Relaxed point defects in CaTa2O6 (Pbcn)

Each is one defect in a periodic cell, named by the atoms that it adds and removes. Nearby atoms may have rearranged, and its site needn't be the most stable one. Unless it was free, the lattice is the bulk crystal's, which may come from another functional.

One interstitial H atom (Ca16HO96Ta32, charge -1), loosely relaxed in r2SCAN:
145
Lattice="0 -11.6281 0 0 -5.8141 10.4196 -15.0054 0 0" pbc="T T T"
O -5.961 -11.173 0.035
O -13.364 -9.175 0.045
O -1.512 -8.28 0.013
O -5.966 -5.385 0
O -1.534 -2.452 0.024
O -11.214 -10.969 0.433
O -1.299 -11.008 0.521
O -6.173 -8.126 0.51
O -1.325 -5.201 0.495
O -6.175 -2.303 0.481
O -11.144 -5.023 0.639
O -11.362 -2.148 0.641
O -11.3 -7.945 0.681
Ta -5.015 -6.857 1.042
Ta -2.489 -3.942 1.041
Ta -5.013 -1.046 1.042
Ta -2.474 -9.753 1.055
Ca -7.53 -9.968 1.32
Ca -14.992 -7.033 1.304
Ca -7.492 -4.15 1.268
Ca -14.977 -1.189 1.301
Ta -9.962 -6.819 1.544
Ta -12.519 -3.945 1.541
Ta -9.924 -1.084 1.507
Ta -12.3 -9.773 1.688
O -3.844 -10.812 1.968
O -3.639 -7.91 1.962
O -3.864 -4.994 1.965
O -8.856 -2.427 2.041
O -3.634 -2.089 1.965
O -13.543 -11.018 2.1
O -8.78 -8.076 2.058
O -13.691 -5.2 2.086
H -10.461 -10.066 2.227
O -5.943 -12.076 2.629
O -8.844 -11.443 2.638
O -1.521 -9.14 2.632
O -13.477 -8.246 2.567
O -5.976 -6.236 2.612
O -9.008 -5.36 2.59
O -1.532 -3.333 2.619
O -13.49 -2.467 2.585
O -1.301 -12.214 3.12
O -6.176 -9.326 3.118
O -1.341 -6.393 3.105
O -6.187 -3.495 3.103
O -11.142 -12.419 3.193
O -11.146 -6.61 3.242
O -11.377 -3.696 3.241
Ta -2.47 -13.476 3.652
Ta -5.006 -10.585 3.654
O -11.753 -9.508 3.674
Ta -2.492 -7.658 3.657
Ta -5.023 -4.749 3.653
Ca -7.573 -13.259 3.857
Ca -14.935 -10.356 3.878
Ca -7.503 -7.479 3.887
Ca -0.009 -4.569 3.908
Ta -10.085 -10.578 4.017
Ta -12.516 -13.467 4.135
Ta -9.996 -4.749 4.144
Ta -12.567 -7.624 4.158
O -8.91 -9.309 4.535
O -3.846 -12.425 4.573
O -3.641 -9.524 4.573
O -3.877 -6.613 4.568
O -3.645 -3.703 4.575
O -13.66 -12.187 4.679
O -13.736 -6.34 4.693
O -8.851 -3.475 4.696
O -1.517 -14.1 5.225
O -9.077 -11.99 5.18
O -5.966 -11.186 5.234
O -1.558 -8.254 5.24
O -9.033 -6.235 5.161
O -5.982 -5.367 5.229
O -13.504 -3.29 5.195
O -13.669 -8.986 5.334
O -6.192 -13.922 5.683
O -1.297 -11.003 5.697
O -6.2 -8.107 5.714
O -1.336 -5.217 5.719
O -11.378 -13.708 5.826
O -11.168 -10.796 5.845
O -11.154 -4.996 5.819
O -11.418 -7.873 5.863
Ta -5.021 -12.682 6.25
Ta -2.473 -9.761 6.254
Ta -5.024 -6.855 6.26
Ta -2.484 -3.95 6.266
Ca -7.582 -9.953 6.405
Ca -14.975 -12.84 6.496
Ca -14.972 -7.06 6.506
Ca -7.519 -4.096 6.492
Ta -10.013 -12.632 6.748
Ta -12.548 -9.727 6.735
Ta -9.994 -6.862 6.726
Ta -12.521 -3.935 6.743
O -3.635 -13.734 7.17
O -3.851 -10.826 7.167
O -8.843 -8.15 7.239
O -3.649 -7.908 7.178
O -3.865 -5.005 7.176
O -8.824 -13.89 7.27
O -13.675 -11.023 7.289
O -13.664 -5.206 7.303
O -1.519 -14.978 7.84
O -13.49 -14.118 7.828
O -5.957 -12.104 7.842
O -9.04 -11.165 7.777
O -1.528 -9.155 7.839
O -5.967 -6.254 7.845
O -9.016 -5.405 7.753
O -13.498 -8.29 7.863
O -6.181 -15.138 8.316
O -1.312 -12.228 8.309
O -6.207 -9.362 8.265
O -1.313 -6.4 8.328
O -11.327 -15.321 8.386
O -11.383 -9.52 8.443
O -11.134 -6.63 8.418
O -11.125 -12.448 8.48
Ta -5.019 -10.587 8.837
Ta -5.014 -16.392 8.871
Ta -2.474 -13.488 8.857
Ta -2.475 -7.662 8.859
Ca -14.939 -16.186 9.149
Ca -7.525 -13.34 9.12
Ca -14.975 -10.403 9.109
Ca -7.507 -7.542 9.058
Ta -10.011 -16.428 9.325
Ta -10.013 -10.579 9.342
Ta -12.514 -13.541 9.408
Ta -12.505 -7.654 9.385
O -3.633 -15.337 9.783
O -3.848 -12.438 9.78
O -3.655 -9.525 9.775
O -3.855 -6.608 9.78
O -8.846 -15.173 9.915
O -13.662 -12.246 9.917
O -8.837 -9.321 9.878
O -13.692 -6.41 9.91
O -9.007 -12.035 10.39
O -13.493 -9.143 10.412
O -8.986 -6.289 10.359

One interstitial H atom (Ca16HO96Ta32, charge -3), loosely relaxed in r2SCAN:
145
Lattice="0 -11.6281 0 0 -5.8141 10.4196 -15.0054 0 0" pbc="T T T"
O -5.954 -11.169 0.038
O -1.55 -8.256 0.035
O -9.128 -6.311 0.005
O -5.976 -5.367 0.004
O -13.493 -3.315 0.006
O -1.527 -2.433 0.041
O -1.31 -10.998 0.482
O -11.094 -10.901 0.529
O -6.173 -8.113 0.483
O -11.351 -7.969 0.496
O -1.328 -5.187 0.492
O -6.16 -2.312 0.473
O -11.185 -5.055 0.681
O -11.357 -2.132 0.658
Ta -5.026 -6.847 1.036
Ta -2.481 -3.926 1.049
Ta -5.01 -1.047 1.034
Ta -2.479 -9.756 1.051
Ca -7.536 -9.93 1.306
Ca -14.982 -7.04 1.281
Ca -7.538 -4.158 1.299
Ca -14.869 -1.071 1.31
Ta -12.516 -3.942 1.544
Ta -9.938 -1.014 1.496
Ta -12.246 -9.571 1.707
Ta -10.106 -6.979 1.683
O -13.497 -10.957 2.047
O -3.854 -10.82 1.964
O -3.66 -7.912 1.959
O -3.866 -4.988 1.961
O -8.814 -2.333 2.026
O -3.627 -2.081 1.966
O -8.692 -8.038 2.066
O -13.697 -5.205 2.054
H -10.47 -9.57 2.358
O -5.952 -12.084 2.624
O -8.94 -11.309 2.592
O -1.557 -9.177 2.649
O -13.646 -8.316 2.595
O -5.974 -6.241 2.619
O -9.032 -5.381 2.58
O -13.503 -2.464 2.585
O -1.548 -3.366 2.656
O -1.279 -12.223 3.11
O -6.18 -9.333 3.123
O -1.356 -6.414 3.086
O -6.176 -3.497 3.104
O -11.115 -12.445 3.231
O -11.366 -3.671 3.237
O -11.083 -6.486 3.41
Ta -2.449 -13.473 3.649
Ta -5.013 -10.596 3.654
Ta -2.499 -7.676 3.652
Ta -5.018 -4.755 3.656
Ca -14.773 -10.314 3.82
O -11.962 -9.788 3.837
Ca -7.578 -13.255 3.873
Ca -7.514 -7.474 3.907
Ca -14.96 -4.646 3.894
Ta -10.162 -10.563 4.044
Ta -12.509 -13.479 4.124
Ta -12.466 -7.75 4.068
Ta -9.976 -4.741 4.119
O -3.845 -12.427 4.568
O -3.653 -9.53 4.572
O -8.996 -9.267 4.577
O -3.884 -6.622 4.566
O -13.666 -6.415 4.578
O -3.643 -3.716 4.584
O -13.659 -12.214 4.701
O -8.8 -3.464 4.661
O -13.479 -3.339 5.146
O -9.06 -11.974 5.171
O -5.978 -11.194 5.232
O -8.967 -6.192 5.2
O -5.974 -5.37 5.236
O -1.535 -14.077 5.251
O -1.585 -8.228 5.259
O -13.678 -8.96 5.409
O -6.181 -13.928 5.684
O -1.281 -10.98 5.662
O -6.197 -8.122 5.719
O -1.314 -5.207 5.711
O -11.367 -13.737 5.812
O -11.106 -4.997 5.833
O -11.373 -7.915 5.874
O -11.114 -10.832 5.968
Ta -2.462 -9.761 6.244
Ta -5.019 -12.682 6.252
Ta -5.026 -6.865 6.263
Ta -2.473 -3.955 6.265
Ca -7.644 -9.972 6.393
Ca -14.87 -7.088 6.422
Ca -14.985 -12.801 6.481
Ca -7.551 -4.108 6.486
Ta -10.02 -12.631 6.734
Ta -9.98 -6.856 6.716
Ta -12.503 -3.959 6.704
Ta -12.533 -9.733 6.763
O -8.824 -13.903 7.249
O -3.64 -13.739 7.172
O -3.852 -10.829 7.156
O -8.829 -8.147 7.248
O -3.651 -7.909 7.185
O -3.86 -5.01 7.176
O -13.685 -11.026 7.294
O -13.646 -5.238 7.257
O -13.52 -14.137 7.732
O -8.989 -11.232 7.829
O -9.006 -5.407 7.775
O -1.535 -14.992 7.859
O -5.946 -12.117 7.851
O -1.546 -9.186 7.853
O -13.5 -8.313 7.893
O -5.965 -6.272 7.855
O -6.213 -9.376 8.248
O -6.19 -15.143 8.309
O -1.33 -12.227 8.303
O -1.28 -6.433 8.289
O -11.344 -15.342 8.367
O -11.165 -12.446 8.414
O -11.116 -6.633 8.42
O -11.39 -9.552 8.499
Ta -5.02 -10.587 8.835
Ta -5.024 -16.394 8.862
Ta -2.485 -13.49 8.859
Ta -2.452 -7.665 8.856
Ca -14.906 -16.218 9.108
Ca -7.594 -13.298 9.12
Ca -14.957 -10.382 9.114
Ca -7.532 -7.579 9.068
Ta -10.012 -16.404 9.338
Ta -12.586 -13.542 9.336
Ta -10.006 -10.68 9.401
Ta -12.466 -7.676 9.382
O -3.648 -15.335 9.78
O -3.857 -12.428 9.776
O -3.656 -9.524 9.778
O -3.841 -6.61 9.777
O -8.82 -15.156 9.893
O -13.716 -12.227 9.872
O -8.836 -9.385 9.898
O -13.638 -6.401 9.875
O -8.97 -6.29 10.333
O -13.435 -14.961 10.369

One interstitial H atom (Ca16HO96Ta32, charge -2, atomic moments summing to 0.7 μB), relaxed in r2SCAN:
145
Lattice="0 -11.6281 0 0 -5.8141 10.4196 -15.0054 0 0" pbc="T T T"
O -5.955 -11.161 0.042
O -13.348 -9.185 0.037
O -1.517 -8.27 0.015
O -5.968 -5.37 0.008
O -1.533 -2.446 0.035
O -11.178 -10.999 0.431
O -1.29 -10.997 0.516
O -6.171 -8.119 0.491
O -1.326 -5.2 0.5
O -6.177 -2.297 0.474
O -11.148 -5.028 0.642
O -11.383 -2.151 0.649
O -11.303 -7.939 0.678
Ta -5.023 -6.852 1.043
Ta -2.49 -3.94 1.043
Ta -5.015 -1.042 1.04
Ta -2.469 -9.749 1.054
Ca -7.543 -9.954 1.316
Ca -14.975 -7.051 1.306
Ca -7.531 -4.12 1.261
Ca -14.937 -1.16 1.302
Ta -9.962 -6.824 1.544
Ta -12.525 -3.943 1.54
Ta -9.968 -1.016 1.503
Ta -12.228 -9.777 1.707
O -3.837 -10.813 1.967
O -8.713 -8.022 2.031
O -3.641 -7.907 1.96
O -3.869 -4.988 1.967
O -8.886 -2.382 2.012
O -3.635 -2.086 1.963
O -13.502 -11.049 2.099
O -13.686 -5.22 2.073
H -10.364 -9.824 2.196
O -5.935 -12.083 2.636
O -8.828 -11.426 2.626
O -1.519 -9.143 2.637
O -13.483 -8.269 2.586
O -5.974 -6.247 2.624
O -9.03 -5.338 2.58
O -1.544 -3.346 2.633
O -13.515 -2.498 2.595
O -1.292 -12.218 3.112
O -6.166 -9.327 3.107
O -1.337 -6.398 3.102
O -6.204 -3.502 3.099
O -11.103 -12.49 3.286
O -11.131 -6.636 3.258
O -11.398 -3.72 3.25
Ta -2.465 -13.473 3.648
Ta -5.002 -10.586 3.653
O -11.778 -9.546 3.712
Ta -2.492 -7.659 3.657
Ta -5.034 -4.75 3.653
Ca -7.614 -13.25 3.828
Ca -14.875 -10.365 3.849
Ca -7.515 -7.507 3.903
Ca -15 -4.578 3.894
Ta -10.111 -10.591 3.968
Ta -12.53 -13.486 4.147
Ta -10.005 -4.755 4.142
Ta -12.571 -7.643 4.16
O -8.912 -9.308 4.524
O -3.843 -12.423 4.571
O -3.635 -9.524 4.569
O -3.879 -6.614 4.569
O -3.653 -3.705 4.576
O -13.665 -12.198 4.71
O -13.732 -6.347 4.691
O -8.864 -3.472 4.687
O -1.528 -14.087 5.232
O -9.063 -11.988 5.19
O -5.958 -11.172 5.238
O -9.026 -6.231 5.16
O -5.982 -5.362 5.238
O -13.523 -3.314 5.206
O -13.677 -8.989 5.348
O -1.568 -8.235 5.253
O -6.202 -13.91 5.67
O -1.285 -10.993 5.686
O -6.195 -8.113 5.722
O -1.331 -5.208 5.714
O -11.155 -5.013 5.823
O -11.405 -13.738 5.868
O -11.166 -10.813 5.884
O -11.423 -7.884 5.875
Ta -5.027 -12.677 6.244
Ta -2.464 -9.76 6.251
Ta -5.024 -6.856 6.263
Ta -2.485 -3.947 6.263
Ca -7.633 -9.969 6.372
Ca -14.973 -12.84 6.503
Ca -14.96 -7.06 6.51
Ca -7.532 -4.083 6.481
Ta -10.02 -12.629 6.729
Ta -12.545 -9.744 6.739
Ta -10 -6.867 6.717
Ta -12.519 -3.942 6.745
O -3.642 -13.73 7.169
O -3.848 -10.819 7.166
O -8.847 -8.152 7.234
O -3.648 -7.902 7.184
O -3.864 -5.001 7.179
O -8.831 -13.893 7.261
O -13.681 -11.032 7.302
O -13.658 -5.222 7.306
O -9.009 -5.409 7.743
O -1.526 -14.978 7.843
O -13.511 -14.143 7.832
O -5.952 -12.108 7.845
O -9.033 -11.186 7.791
O -1.528 -9.156 7.843
O -13.503 -8.299 7.87
O -5.963 -6.259 7.854
O -6.186 -15.138 8.308
O -1.323 -12.223 8.305
O -6.219 -9.368 8.258
O -1.309 -6.399 8.329
O -11.327 -15.332 8.388
O -11.392 -9.523 8.448
O -11.126 -6.638 8.414
O -11.128 -12.451 8.488
Ta -5.026 -10.583 8.835
Ta -5.018 -16.388 8.87
Ta -2.481 -13.486 8.856
Ta -2.469 -7.66 8.864
Ca -14.913 -16.175 9.145
Ca -7.545 -13.325 9.106
Ca -14.971 -10.407 9.113
Ca -7.524 -7.548 9.053
Ta -9.992 -16.428 9.317
Ta -10.024 -10.593 9.342
Ta -12.524 -13.555 9.408
Ta -12.499 -7.661 9.382
O -3.634 -15.335 9.782
O -3.851 -12.434 9.781
O -3.657 -9.523 9.776
O -3.851 -6.606 9.781
O -8.84 -15.156 9.902
O -13.68 -12.258 9.91
O -8.85 -9.325 9.862
O -13.683 -6.409 9.895
O -8.966 -6.273 10.348
O -9.009 -12.029 10.39
O -13.503 -9.145 10.411

One interstitial H atom (Ca16HO96Ta32, atomic moments summing to 0.8 μB), loosely relaxed in r2SCAN:
145
Lattice="0 -11.6281 0 0 -5.8141 10.4196 -15.0054 0 0" pbc="T T T"
O -5.98 -11.2 0.035
O -1.538 -8.284 0.031
O -5.983 -5.388 0.031
O -1.528 -2.477 0.027
O -1.298 -11.019 0.542
O -6.185 -8.128 0.52
O -11.362 -7.879 0.46
O -1.334 -5.214 0.514
O -6.184 -2.314 0.527
O -11.102 -10.766 0.629
O -11.161 -5.015 0.639
O -11.372 -2.089 0.623
Ta -2.484 -9.767 1.069
Ta -5.024 -6.867 1.066
Ta -2.494 -3.954 1.066
Ta -5.021 -1.051 1.067
Ca -7.513 -9.952 1.303
Ca -0.012 -7.029 1.287
Ca -7.519 -4.142 1.304
Ca -15.002 -1.229 1.28
Ta -12.304 -9.47 1.46
Ta -12.53 -3.953 1.538
Ta -9.993 -1.034 1.536
Ta -10.022 -6.891 1.584
O -3.856 -10.829 1.982
O -3.645 -7.926 1.978
O -3.866 -5.014 1.98
O -3.64 -2.104 1.981
O -13.492 -11.01 2.121
O -8.833 -8.146 2.088
O -13.688 -5.215 2.091
O -8.85 -2.31 2.089
O -5.977 -12.067 2.64
H -12.827 -11.568 2.572
O -9.042 -11.209 2.589
O -1.525 -9.157 2.642
O -13.467 -8.248 2.573
O -5.978 -6.258 2.641
O -9.036 -5.407 2.575
O -1.529 -3.346 2.636
O -13.481 -2.469 2.571
O -1.301 -12.234 3.117
O -6.181 -9.327 3.116
O -1.334 -6.415 3.112
O -6.186 -3.514 3.118
O -11.224 -12.418 3.192
O -11.366 -3.709 3.235
O -11.35 -9.515 3.329
O -11.156 -6.603 3.271
Ta -2.479 -13.485 3.663
Ta -5.017 -10.584 3.666
Ta -2.495 -7.674 3.667
Ta -5.02 -4.77 3.668
Ca -7.511 -13.324 3.901
Ca -14.982 -10.4 3.888
Ca -7.508 -7.519 3.91
Ca -0.017 -4.619 3.906
Ta -9.99 -4.783 4.145
Ta -12.513 -13.555 4.173
Ta -9.987 -10.583 4.175
Ta -12.522 -7.686 4.188
O -3.852 -12.43 4.584
O -3.647 -9.52 4.583
O -3.865 -6.618 4.586
O -3.646 -3.712 4.584
O -13.676 -12.267 4.675
O -8.812 -9.331 4.729
O -13.696 -6.43 4.722
O -8.821 -3.525 4.689
O -1.531 -14.105 5.237
O -9.036 -12.094 5.178
O -5.973 -11.192 5.24
O -13.477 -9.171 5.19
O -1.534 -8.278 5.238
O -9.028 -6.263 5.181
O -5.978 -5.379 5.243
O -13.478 -3.399 5.162
O -6.179 -13.934 5.719
O -1.322 -11.011 5.703
O -6.179 -8.124 5.73
O -1.335 -5.219 5.732
O -11.353 -13.771 5.832
O -11.147 -5.036 5.828
O -11.142 -10.846 5.86
O -11.366 -7.928 5.863
Ta -5.017 -12.674 6.269
Ta -2.492 -9.762 6.266
Ta -5.022 -6.858 6.276
Ta -2.494 -3.954 6.275
Ca -0.032 -12.825 6.489
Ca -7.494 -9.95 6.53
Ca -0.018 -7.043 6.531
Ca -7.498 -4.121 6.513
Ta -12.521 -3.992 6.748
Ta -9.991 -12.687 6.755
Ta -12.514 -9.784 6.772
Ta -9.977 -6.872 6.755
O -3.647 -13.734 7.188
O -3.859 -10.823 7.188
O -3.646 -7.915 7.189
O -3.867 -5.01 7.193
O -8.831 -13.949 7.311
O -13.696 -11.037 7.295
O -8.818 -8.13 7.31
O -13.685 -5.239 7.314
O -13.508 -14.103 7.707
O -1.534 -14.972 7.847
O -5.977 -12.064 7.842
O -9.026 -11.213 7.789
O -1.532 -9.147 7.835
O -13.485 -8.296 7.787
O -9.022 -5.383 7.773
O -5.978 -6.253 7.852
O -6.177 -15.132 8.336
O -1.342 -12.221 8.324
O -6.172 -9.323 8.342
O -1.336 -6.407 8.347
O -11.376 -15.345 8.418
O -11.183 -12.411 8.393
O -11.14 -6.615 8.441
O -11.374 -9.537 8.458
Ta -5.021 -16.398 8.882
Ta -2.493 -13.49 8.875
Ta -5.014 -10.591 8.881
Ta -2.497 -7.676 8.879
Ca -15.002 -16.219 9.129
Ca -7.514 -13.307 9.126
Ca -0.021 -10.384 9.111
Ca -7.504 -7.514 9.127
Ta -9.986 -16.39 9.334
Ta -12.6 -13.452 9.273
Ta -9.987 -10.616 9.373
Ta -12.518 -7.677 9.352
O -3.642 -15.351 9.801
O -3.868 -12.438 9.796
O -3.644 -9.528 9.797
O -3.864 -6.623 9.802
O -8.816 -15.142 9.889
O -13.73 -12.186 9.873
O -8.831 -9.339 9.903
O -13.679 -6.416 9.901
O -13.52 -14.902 10.35
O -9.058 -12.081 10.395
O -13.491 -9.148 10.394
O -9.037 -6.251 10.379

One interstitial H atom (Ca32HO192Ta64, charge +1), relaxed in r2SCAN:
289
Lattice="0 -11.6281 -10.4196 0 11.6281 -10.4196 15.0054 0 -10.4196" pbc="T T T"
Ca 14.964 -1.262 -29.981
O 13.701 -0.601 -28.139
Ta 12.527 -1.855 -27.591
Ca 14.988 1.23 -27.334
O 11.153 -0.8 -26.674
O 11.366 2.108 -26.674
O 13.481 -2.473 -26.021
O 9.033 0.437 -26.022
O 13.485 3.338 -26.019
O 13.673 -5.213 -25.528
O 13.682 0.604 -25.529
Ta 12.514 -3.947 -24.984
Ta 9.99 -1.042 -24.986
Ta 12.517 1.864 -24.982
Ca 14.982 -7.029 -24.756
Ca 14.995 -1.219 -24.741
Ca 14.986 4.605 -24.734
O 11.143 -5.008 -24.066
O 11.361 -2.102 -24.069
O 11.143 0.805 -24.068
O 11.36 3.71 -24.07
O 5.981 0.442 -23.487
O 13.475 -3.337 -23.413
O 9.026 -0.434 -23.417
O 13.476 2.477 -23.412
O 13.681 -6.414 -22.922
O 8.826 -3.506 -22.921
O 13.675 -0.597 -22.925
O 8.823 2.307 -22.928
O 13.67 5.218 -22.919
Ta 12.52 -7.676 -22.379
Ta 9.988 -4.768 -22.376
Ta 12.514 -1.858 -22.379
Ta 9.983 1.045 -22.38
Ta 12.51 3.953 -22.376
Ca 14.987 -4.588 -22.137
Ca 7.508 -1.69 -22.142
Ca 14.996 1.219 -22.14
Ca 7.512 4.122 -22.145
Ca 14.992 7.033 -22.138
Ta 5.027 1.046 -21.929
O 11.148 -6.619 -21.461
O 11.359 -3.707 -21.461
O 11.137 -0.801 -21.463
O 11.355 2.105 -21.463
O 11.136 5.011 -21.46
O 11.356 7.918 -21.463
O 6.173 2.307 -21.357
O 6.17 -3.497 -21.35
O 5.959 -0.432 -20.875
O 13.488 -8.289 -20.81
O 9.03 -5.382 -20.804
O 13.474 -2.471 -20.808
O 9.019 0.435 -20.81
O 13.471 3.341 -20.806
O 9.021 6.248 -20.808
O 13.472 9.147 -20.818
O 13.716 -11.018 -20.295
O 13.675 -5.211 -20.317
O 8.817 -2.304 -20.316
O 13.674 0.6 -20.321
O 8.817 3.507 -20.317
O 13.673 6.412 -20.317
O 3.634 -2.084 -20.216
O 3.869 0.85 -20.205
Ta 12.531 -9.763 -19.77
Ta 9.993 -6.86 -19.772
Ta 12.512 -3.948 -19.773
Ta 9.981 -1.043 -19.774
Ta 12.511 1.861 -19.775
Ta 9.979 4.769 -19.773
Ta 12.51 7.673 -19.776
Ca 14.981 -7.019 -19.529
Ca 7.503 -4.127 -19.538
Ca 14.996 -1.215 -19.535
Ca 7.505 1.69 -19.532
Ca 14.997 4.593 -19.537
Ta 2.625 2.062 -19.363
Ta 5.013 -1.043 -19.3
Ta 5.047 4.815 -19.276
O 11.158 -10.823 -18.856
O 11.372 -7.921 -18.857
O 11.142 -5.011 -18.856
O 11.355 -2.103 -18.859
O 11.135 0.803 -18.858
O 11.352 3.709 -18.858
O 11.139 6.617 -18.857
O 11.369 9.529 -18.857
O 6.159 -2.306 -18.735
O 1.49 0.575 -18.705
O 6.178 3.525 -18.745
O 5.971 -5.374 -18.265
O 1.523 -2.461 -18.266
H 2.156 -0.036 -18.313
O 5.955 0.432 -18.259
O 1.523 3.343 -18.258
O 5.982 6.258 -18.254
O 13.494 -9.146 -18.202
O 9.03 -6.25 -18.202
O 13.473 -3.336 -18.203
O 9.018 -0.431 -18.204
O 13.47 2.472 -18.204
O 9.022 5.385 -18.201
O 13.484 8.295 -18.214
O 8.831 -9.32 -17.718
O 13.678 -6.408 -17.708
O 8.82 -3.508 -17.717
O 3.762 -0.773 -17.658
O 13.674 -0.598 -17.715
O 8.818 2.308 -17.712
O 13.672 5.211 -17.718
O 8.827 8.126 -17.711
O 3.631 -3.702 -17.596
O 3.677 2.144 -17.633
O 3.848 5.019 -17.614
Ta 9.994 -10.58 -17.171
Ta 12.518 -7.671 -17.164
Ta 9.984 -4.767 -17.17
Ta 12.511 -1.859 -17.17
Ta 9.981 1.046 -17.169
Ta 12.509 3.951 -17.173
Ta 9.986 6.862 -17.167
Ca 7.507 -7.505 -16.936
Ca 14.995 -4.584 -16.93
Ca 7.511 -1.695 -16.927
Ca 14.996 1.219 -16.935
Ca 7.518 4.131 -16.915
Ca 14.982 7.02 -16.934
Ca 7.507 9.946 -16.932
Ta 5.016 -4.771 -16.691
Ta 2.486 -1.928 -16.654
Ta 5.023 1.053 -16.676
Ta 2.485 3.974 -16.667
Ta 5.008 6.874 -16.672
O 11.145 -6.614 -16.251
O 11.356 -3.708 -16.254
O 11.137 -0.8 -16.253
O 11.355 2.104 -16.252
O 11.141 5.014 -16.252
O 11.364 7.923 -16.257
O 1.328 -0.631 -16.166
O 6.176 -9.32 -16.149
O 6.174 -3.511 -16.141
O 6.189 2.305 -16.137
O 1.316 5.226 -16.132
O 6.173 8.132 -16.135
O 5.977 -6.252 -15.661
O 5.955 -0.448 -15.676
O 1.537 2.471 -15.674
O 5.969 5.384 -15.661
O 9.026 -5.379 -15.599
O 1.512 -3.375 -15.644
O 13.472 -2.472 -15.6
O 9.019 0.435 -15.597
O 13.472 3.34 -15.602
O 9.026 6.249 -15.596
O 8.826 -8.118 -15.114
O 13.674 -5.212 -15.112
O 8.822 -2.304 -15.105
O 13.678 0.601 -15.111
O 8.831 3.51 -15.103
O 8.827 9.325 -15.112
O 3.639 -7.917 -14.998
O 3.857 -5.016 -14.998
O 3.645 -2.12 -14.992
O 3.854 0.81 -15.015
O 3.64 3.722 -15.003
O 3.855 6.624 -14.999
Ta 9.986 -6.857 -14.565
Ta 12.511 -3.952 -14.568
Ta 9.983 -1.04 -14.564
Ta 12.515 1.862 -14.567
Ta 9.991 4.773 -14.56
Ca 7.513 -9.935 -14.337
Ca 7.507 -4.127 -14.323
Ca 14.994 -1.217 -14.333
Ca 7.52 1.698 -14.308
Ca 7.511 7.508 -14.322
Ta 5.02 -6.862 -14.093
Ta 2.483 -3.976 -14.065
Ta 5.018 -1.046 -14.078
Ta 2.482 1.867 -14.084
Ta 5.02 4.778 -14.078
Ta 2.475 7.683 -14.083
Ta 5.013 10.578 -14.095
O 11.139 -5.01 -13.648
O 11.357 -2.103 -13.65
O 1.32 0.602 -13.552
O 11.143 0.804 -13.647
O 11.365 3.712 -13.645
O 6.175 -8.125 -13.539
O 1.325 -5.237 -13.518
O 6.18 -2.305 -13.536
O 6.18 3.515 -13.539
O 1.316 6.421 -13.537
O 6.175 9.324 -13.539
O 1.514 -8.277 -13.065
O 5.971 -5.382 -13.051
O 1.526 -2.481 -13.056
O 5.973 0.437 -13.063
O 1.524 3.345 -13.062
O 5.973 6.259 -13.053
O 1.519 9.167 -13.055
O 9.023 -6.247 -12.995
O 13.473 -3.341 -12.998
O 9.028 -0.427 -12.989
O 13.479 2.473 -12.996
O 9.028 5.382 -12.99
O 8.823 -3.506 -12.503
O 13.678 -0.601 -12.501
O 8.836 2.314 -12.494
O 3.627 -9.516 -12.389
O 3.855 -6.616 -12.393
O 3.642 -3.715 -12.392
O 3.856 -0.805 -12.403
O 3.641 2.104 -12.404
O 3.858 5.016 -12.398
O 3.635 7.928 -12.396
O 3.858 10.838 -12.401
Ta 9.983 -4.769 -11.96
Ta 12.511 -1.864 -11.968
Ta 9.995 1.047 -11.955
Ca 7.512 -1.684 -11.717
Ca 14.988 1.21 -11.73
Ca 7.507 4.131 -11.713
Ta 2.469 -7.661 -11.527
Ta 5.021 -4.762 -11.48
Ta 2.481 -1.862 -11.481
Ta 5.015 1.046 -11.482
Ta 2.481 3.956 -11.482
Ta 5.012 6.869 -11.479
Ta 2.479 9.777 -11.486
O 11.15 -0.801 -11.04
O 11.376 2.098 -11.038
O 1.321 -6.415 -10.936
O 6.183 -3.505 -10.932
O 1.319 -0.601 -10.94
O 6.177 2.307 -10.939
O 1.319 5.216 -10.937
O 1.321 11.035 -10.919
O 1.526 -3.347 -10.451
O 5.973 -0.435 -10.455
O 1.525 2.474 -10.454
O 1.511 -9.144 -10.438
O 5.978 -6.253 -10.449
O 9.034 0.437 -10.384
O 5.97 5.387 -10.45
O 1.519 8.295 -10.45
O 8.832 -2.303 -9.899
O 8.831 3.508 -9.897
O 3.632 -7.933 -9.769
O 3.864 -5.022 -9.791
O 3.64 -2.107 -9.797
O 3.858 0.804 -9.797
O 3.639 3.715 -9.797
O 3.855 6.63 -9.79
Ta 9.994 -1.042 -9.353
Ca 7.518 -4.112 -9.114
Ca 7.505 1.692 -9.118
Ta 2.482 -3.954 -8.877
Ta 5.015 -1.046 -8.879
Ta 2.482 1.863 -8.879
Ta 5.012 4.771 -8.878
Ta 2.475 7.681 -8.88
O 1.324 -5.216 -8.33
O 6.177 -2.306 -8.33
O 1.322 0.602 -8.334
O 6.175 3.511 -8.334
O 1.315 6.422 -8.332
O 1.525 -2.475 -7.848
O 9.035 -0.431 -7.783
O 5.975 0.436 -7.85
O 1.524 3.344 -7.845
O 3.643 -3.71 -7.19
O 3.858 -0.803 -7.192
O 3.639 2.106 -7.189
O 3.857 5.015 -7.187
Ta 2.481 -1.858 -6.276
Ta 5.017 1.047 -6.279
Ta 2.482 3.954 -6.273
O 1.321 -0.597 -5.728
O 1.318 5.211 -5.726
O 1.524 -3.338 -5.24
O 5.971 -0.436 -5.244
O 1.525 2.469 -5.24
O 3.64 -2.105 -4.587
O 3.859 0.801 -4.585
Ta 2.487 1.854 -3.678
O 1.324 0.602 -3.12
